Relaxed structures: I4/mcm Zr2Si(101) on Pnma Cr3C2(001)

2 cells of Zr2Si(101) on 4 of Cr3C2(001), with [11-1] along [010]; the film is strained by +4.5% and +3.5% in the plane and −1.7% along its normal. The learned potential PET-MAD placed the film on the substrate, for up to three pairs of terminations. DFT then relaxed up to 6 Å on each side of the interface, with the rest of the substrate held and the rest of the film rigid, and the same atoms of each slab alone.

The interface (32 C, 48 Cr, 12 Si and 24 Zr atoms), relaxed in r2SCAN+rVV10:
116
Lattice="-5.5796 0 0 -2.7898 -10.8641 0 0 0 35.84" pbc="T T F"
C -6.281 -7.711 6.896
C -3.492 -7.711 6.896
C -3.492 -2.279 6.896
C -0.702 -2.279 6.896
Cr -7.676 -9.065 7.057
Cr -4.886 -9.065 7.057
Cr -4.886 -3.632 7.057
Cr -2.096 -3.632 7.057
Cr -4.885 -6.469 7.439
Cr -2.095 -6.469 7.439
Cr -4.885 -1.037 7.439
Cr -2.095 -1.037 7.439
C -6.279 -10.401 7.627
C -3.49 -10.401 7.627
C -6.279 -4.969 7.627
C -3.49 -4.969 7.627
Cr -6.277 -8.06 8.985
Cr -3.487 -8.06 8.985
Cr -3.487 -2.628 8.985
Cr -0.698 -2.628 8.985
Cr -7.675 -10.101 9.202
Cr -4.885 -10.101 9.202
Cr -4.885 -4.669 9.202
Cr -2.095 -4.669 9.202
C -4.883 -6.674 9.431
C -2.093 -6.674 9.431
C -4.883 -1.242 9.431
C -2.093 -1.242 9.431
C -6.279 -9.541 10.564
C -3.489 -9.541 10.564
C -6.279 -4.109 10.564
C -3.489 -4.109 10.564
Cr -6.279 -6.131 10.784
Cr -3.49 -6.131 10.784
Cr -3.489 -0.699 10.784
Cr -0.7 -0.699 10.784
Cr -7.674 -8.205 11.162
Cr -4.884 -8.205 11.162
Cr -4.884 -2.773 11.162
Cr -2.094 -2.773 11.162
C -4.886 -5.918 12.303
C -2.099 -5.914 12.3
C -4.886 -0.611 12.332
C -2.095 -0.609 12.328
Cr -6.277 -9.902 12.572
Cr -3.495 -9.902 12.573
Cr -6.285 -4.384 12.623
Cr -3.484 -4.38 12.611
Cr -6.287 -7.098 13.071
Cr -3.489 -7.098 13.074
Cr -3.487 -1.764 13.175
Cr -0.7 -1.765 13.176
C -7.677 -8.657 13.281
C -4.884 -8.665 13.29
C -4.88 -3.315 13.577
C -2.099 -3.311 13.582
Cr -4.87 -5.41 14.506
Cr -4.87 -0.056 14.55
Cr -2.111 -0.036 14.543
Cr -2.119 -5.426 14.592
Cr -6.303 -8.847 14.805
Cr -3.46 -8.846 14.803
C -6.346 -6.85 15.042
C -3.43 -6.787 15.089
Cr -6.27 -3.392 15.123
Cr -3.489 -3.384 15.145
C -3.487 -1.375 15.192
C -0.697 -1.346 15.156
C -4.896 -9.384 16.124
Cr -4.875 -7.381 16.147
C -7.658 -9.483 16.151
Cr -2.114 -7.52 16.38
C -2.092 -4.007 16.534
Cr -4.932 -1.857 16.492
Cr -2.038 -1.834 16.506
Cr -6.262 -5.502 16.567
C -4.885 -3.982 16.572
Cr -6.216 -10.673 16.7
Cr -3.548 -10.621 16.707
Cr -3.493 -5.389 16.963
Zr -4.986 -8.008 18.328
Zr -3.493 -2.838 18.278
Si -2.045 -6.81 18.605
Si -0.632 -1.439 18.554
Zr -6.283 -4.226 18.741
Zr -7.703 -9.791 18.858
Zr -4.976 -10.597 20.124
Zr -3.572 -5.188 20.249
Si -3.478 -8.047 20.631
Si -2.124 -2.634 20.656
Zr -6.286 -7.261 21.005
Zr -4.902 -1.845 21
Zr -7.633 -9.915 22.219
Zr -6.243 -4.471 22.229
Si -4.842 -9.14 22.598
Si -3.452 -3.693 22.632
Zr -3.397 -6.598 23.007
Zr -1.994 -1.156 22.994
Zr -6.287 -7.276 24.267
Zr -4.892 -1.844 24.267
Si -6.22 -10.18 24.651
Si -4.825 -4.748 24.651
Zr -3.422 -9.405 25.037
Zr -2.028 -3.973 25.037
Zr -3.42 -6.608 26.317
Zr -2.025 -1.176 26.317
Si -6.197 -5.818 26.681
Si -4.802 -0.386 26.681
Zr -6.1 -8.734 27.098
Zr -4.705 -3.302 27.098
Zr -3.336 -9.364 28.242
Zr -1.941 -3.932 28.242
Si -1.917 -6.774 28.723
Si -0.522 -1.342 28.723
Zr -4.721 -6.104 28.939
Zr -3.326 -0.672 28.939

The strained slab of I4/mcm Zr2Si(101) alone (12 Si and 24 Zr atoms), relaxed in r2SCAN+rVV10:
36
Lattice="-5.5796 0 0 -2.7898 -10.8641 0 0 0 24" pbc="T T F"
Zr -4.934 -7.846 6.681
Zr -3.541 -2.42 6.68
Si -2.171 -7.07 6.923
Si -0.777 -1.639 6.922
Zr -7.718 -9.922 7.397
Zr -6.324 -4.491 7.398
Zr -4.968 -10.533 8.515
Zr -3.574 -5.101 8.517
Si -3.458 -8.031 8.955
Si -2.064 -2.599 8.954
Zr -6.23 -7.243 9.307
Zr -4.836 -1.811 9.307
Zr -7.657 -9.888 10.602
Zr -6.262 -4.456 10.602
Si -4.856 -9.114 10.989
Si -3.461 -3.681 10.989
Zr -3.406 -6.583 11.372
Zr -2.011 -1.151 11.371
Zr -6.289 -7.239 12.627
Zr -4.894 -1.807 12.627
Si -6.222 -10.143 13.012
Si -4.827 -4.711 13.012
Zr -3.424 -9.368 13.398
Zr -2.03 -3.936 13.398
Zr -3.422 -6.571 14.678
Zr -2.027 -1.139 14.678
Si -6.199 -5.781 15.041
Si -4.804 -0.349 15.041
Zr -6.102 -8.697 15.458
Zr -4.707 -3.265 15.458
Zr -3.338 -9.327 16.602
Zr -1.943 -3.895 16.602
Si -1.919 -6.737 17.083
Si -0.524 -1.305 17.083
Zr -4.723 -6.067 17.299
Zr -3.328 -0.635 17.299

The interface (32 C, 48 Cr, 12 Si and 24 Zr atoms), relaxed in r2SCAN+rVV10:
116
Lattice="-5.5796 0 0 -2.7898 -10.8641 0 0 0 35.84" pbc="T T F"
Cr -4.88 -5.48 6.954
Cr -2.09 -5.48 6.954
Cr -4.88 -0.048 6.954
Cr -2.09 -0.048 6.954
Cr -6.281 -8.879 7.129
Cr -3.491 -8.879 7.129
Cr -6.281 -3.447 7.129
Cr -3.491 -3.447 7.129
C -6.275 -6.804 7.38
C -3.486 -6.804 7.38
C -3.486 -1.372 7.38
C -0.696 -1.372 7.38
C -7.674 -9.426 8.409
C -4.884 -9.426 8.409
C -4.884 -3.994 8.409
C -2.095 -3.994 8.409
Cr -4.881 -7.444 8.622
Cr -2.092 -7.444 8.622
Cr -4.882 -2.012 8.622
Cr -2.092 -2.012 8.622
Cr -6.277 -10.8 9.009
Cr -3.487 -10.8 9.009
Cr -6.277 -5.368 9.009
Cr -3.487 -5.368 9.009
C -6.276 -7.588 10.189
C -3.486 -7.588 10.189
C -3.486 -2.156 10.189
C -0.697 -2.156 10.189
Cr -7.672 -9.134 10.456
Cr -4.882 -9.134 10.456
Cr -4.882 -3.702 10.456
Cr -2.092 -3.702 10.456
Cr -4.882 -6.433 10.994
Cr -2.093 -6.433 10.994
Cr -4.882 -1.001 10.994
Cr -2.093 -1.001 10.994
C -6.277 -10.308 11.259
C -3.487 -10.308 11.259
C -6.277 -4.876 11.259
C -3.487 -4.876 11.259
Cr -3.494 -2.625 12.441
Cr -0.703 -2.633 12.446
Cr -6.277 -8.049 12.452
Cr -3.478 -8.049 12.451
Cr -7.673 -10.123 12.784
Cr -4.886 -10.118 12.782
Cr -4.876 -4.689 12.791
Cr -2.097 -4.683 12.796
C -4.875 -6.702 13.005
C -2.09 -6.709 13.021
C -4.887 -1.278 12.992
C -2.099 -1.275 12.994
C -6.281 -9.549 14.11
C -3.485 -9.542 14.102
C -6.268 -4.099 14.116
C -3.497 -4.103 14.127
Cr -0.704 -0.704 14.337
Cr -6.264 -6.122 14.352
Cr -3.487 -6.129 14.392
Cr -3.498 -0.709 14.364
Cr -7.662 -8.223 14.648
Cr -4.888 -8.183 14.599
Cr -4.882 -2.754 14.625
Cr -2.101 -2.737 14.631
C -2.088 -5.872 15.808
C -4.883 -0.593 15.839
C -2.11 -0.503 15.808
C -4.857 -5.854 15.905
Cr -3.568 -9.813 16.116
Cr -6.255 -9.87 16.173
Cr -6.234 -4.357 16.16
Cr -3.49 -4.371 16.201
Cr -6.257 -7.147 16.545
C -4.876 -8.515 16.602
C -2.102 -3.125 16.586
Cr -0.73 -1.715 16.633
Cr -3.373 -7.193 16.719
Cr -3.563 -1.813 16.721
C -7.637 -8.654 16.808
C -4.967 -3.207 17.459
Zr -7.985 -10.673 18.205
Zr -4.629 -5.369 18.315
Si -2.421 -0.522 18.338
Si -1.713 -6.093 18.536
Zr -5.701 -8.569 18.821
Zr -1.507 -3.265 18.78
Zr -4.34 -2.414 19.97
Zr -3.014 -7.849 20.25
Si -3.022 -4.911 20.56
Si -7.08 -10.31 20.677
Zr -1.482 -0.236 20.919
Zr -5.817 -5.753 20.991
Zr -1.499 -3.057 22.142
Zr -5.639 -8.507 22.214
Si -4.29 -3.83 22.527
Si -2.863 -9.299 22.603
Zr -2.84 -6.38 22.96
Zr -4.192 -0.977 22.951
Zr -5.711 -5.709 24.224
Zr -1.527 -0.277 24.224
Si -4.25 -8.236 24.608
Si -5.645 -2.804 24.608
Zr -7.032 -9.012 24.994
Zr -2.847 -3.58 24.994
Zr -2.845 -6.377 26.274
Zr -4.24 -0.945 26.274
Si -5.621 -7.167 26.637
Si -1.437 -1.735 26.637
Zr -4.129 -9.683 27.054
Zr -5.524 -4.251 27.054
Zr -6.945 -9.053 28.199
Zr -2.76 -3.62 28.199
Si -6.921 -6.211 28.679
Si -2.737 -0.779 28.679
Zr -4.145 -6.881 28.895
Zr -5.54 -1.449 28.895
